Relaxed surfaces of Ca3Ga2N4 (C2/c)

Miller indices refer to the conventional cell with roughly a = 10.7 Å, b = 8.3 Å, c = 5.6 Å, beta = 91.2°. A slab's termination, or an adsorbate's site, needn't be the most stable one. Unless it was free, the lattice is the bulk crystal's, which may come from another functional.

A (010) slab (18 Ca, 12 Ga and 24 N atoms), relaxed in r2SCAN+rVV10:
54
Lattice="5.53 0 0 0.2038 10.6014 0 0 0 26.2164" pbc="T T F"
Ca 2.666 1.124 7.674
Ca 0.303 9.477 7.674
N 5.459 1.169 7.75
N 3.04 9.432 7.75
Ca 1.484 5.301 7.954
Ga 4.969 2.895 8.131
Ga 3.53 7.706 8.131
N 3.205 3.602 8.188
N 5.294 7 8.188
N 0.479 3.729 9.528
N 2.49 6.872 9.528
Ca 4.249 5.301 9.666
Ga 2.298 3.143 9.875
Ga 0.671 7.458 9.875
Ca 5.458 1.086 10.16
Ca 3.041 9.515 10.16
N 2.602 1.274 10.436
N 0.367 9.327 10.436
N 2.957 4.074 11.607
N 5.541 6.527 11.607
Ca 0.295 4.091 11.937
Ca 2.674 6.51 11.937
Ga 3.313 2.197 12.094
Ga 5.186 8.404 12.094
Ca 1.383 0 12.389
N 5.179 1.702 12.44
N 3.32 8.899 12.44
Ca 4.148 0 13.827
N 2.414 1.702 13.776
N 0.555 8.899 13.776
Ga 0.548 2.197 14.122
Ga 2.421 8.404 14.122
Ca 3.06 4.091 14.279
Ca 5.439 6.51 14.279
N 0.192 4.074 14.609
N 2.776 6.527 14.609
N 5.367 1.274 15.78
N 3.132 9.327 15.78
Ca 2.693 1.086 16.056
Ca 0.276 9.515 16.056
Ga 5.063 3.143 16.341
Ga 3.436 7.458 16.341
Ca 1.484 5.301 16.55
N 3.244 3.729 16.688
N 5.255 6.872 16.688
N 0.44 3.602 18.029
N 2.529 7 18.029
Ga 2.204 2.895 18.086
Ga 0.765 7.706 18.086
Ca 4.249 5.301 18.263
Ca 5.431 1.124 18.542
N 2.694 1.169 18.466
N 0.275 9.432 18.466
Ca 3.068 9.477 18.542

A (010) slab (30 Ca, 20 Ga and 40 N atoms), relaxed in r2SCAN+rVV10 with the first 36 atoms held:
90
Lattice="5.53 0 0 0.2038 10.6014 0 0 0 34.5147" pbc="T T F"
N 2.425 1.673 13.785
N 0.543 8.929 13.785
Ca 4.148 0 13.953
Ga 0.566 2.15 14.099
Ga 2.403 8.451 14.099
Ca 3.087 4.069 14.228
Ca 5.412 6.532 14.228
N 0.184 4.053 14.557
N 2.785 6.548 14.557
N 5.448 1.247 15.808
N 3.051 9.354 15.808
Ca 2.545 1.231 16.137
Ca 0.424 9.37 16.137
Ga 5.066 3.15 16.267
Ga 3.433 7.451 16.267
Ca 1.484 5.301 16.412
N 3.207 3.628 16.58
N 5.292 6.973 16.58
N 0.442 3.628 17.934
N 2.527 6.973 17.934
Ca 4.249 5.301 18.102
Ga 2.301 3.15 18.248
Ga 0.668 7.451 18.248
Ca 5.31 1.231 18.377
Ca 3.189 9.37 18.377
N 2.683 1.247 18.706
N 0.286 9.354 18.706
N 2.949 4.053 19.958
N 5.55 6.548 19.958
Ca 0.322 4.069 20.287
Ca 2.647 6.532 20.287
Ga 3.331 2.15 20.416
Ga 5.168 8.451 20.416
Ca 1.383 0 20.561
N 5.19 1.673 20.73
N 3.308 8.929 20.73
Ca 2.664 1.126 7.679
Ca 0.305 9.476 7.679
N 5.463 1.171 7.753
N 3.036 9.43 7.753
Ca 1.484 5.301 7.962
Ga 4.972 2.897 8.136
Ga 3.527 7.705 8.136
N 3.208 3.603 8.194
N 5.291 6.999 8.194
N 0.481 3.731 9.535
N 2.488 6.871 9.535
Ca 4.249 5.301 9.672
Ga 2.302 3.143 9.884
Ga 0.667 7.458 9.884
Ca 5.457 1.083 10.159
Ca 3.041 9.518 10.159
N 2.604 1.272 10.431
N 0.365 9.33 10.431
N 2.964 4.055 11.616
N 5.534 6.546 11.616
Ca 0.292 4.085 11.943
Ca 2.677 6.517 11.943
Ga 3.321 2.161 12.095
Ga 5.178 8.441 12.095
Ca 1.383 0 12.378
N 5.179 1.673 12.443
N 3.319 8.928 12.443
Ca 4.148 0 22.137
N 2.414 1.673 22.071
N 0.554 8.928 22.071
Ga 0.556 2.161 22.42
Ga 2.413 8.441 22.42
Ca 3.057 4.085 22.572
Ca 5.442 6.517 22.572
N 0.199 4.055 22.899
N 2.769 6.546 22.899
N 5.369 1.272 24.084
N 3.13 9.33 24.084
Ca 2.692 1.083 24.356
Ca 0.276 9.518 24.356
Ga 5.067 3.143 24.63
Ga 3.432 7.458 24.63
Ca 1.484 5.301 24.843
N 3.246 3.731 24.98
N 5.253 6.871 24.98
N 0.443 3.603 26.321
N 2.526 6.999 26.321
Ga 2.207 2.897 26.379
Ga 0.762 7.705 26.379
Ca 4.249 5.301 26.553
Ca 5.429 1.126 26.836
N 2.698 1.171 26.762
N 0.271 9.43 26.762
Ca 3.07 9.476 26.836
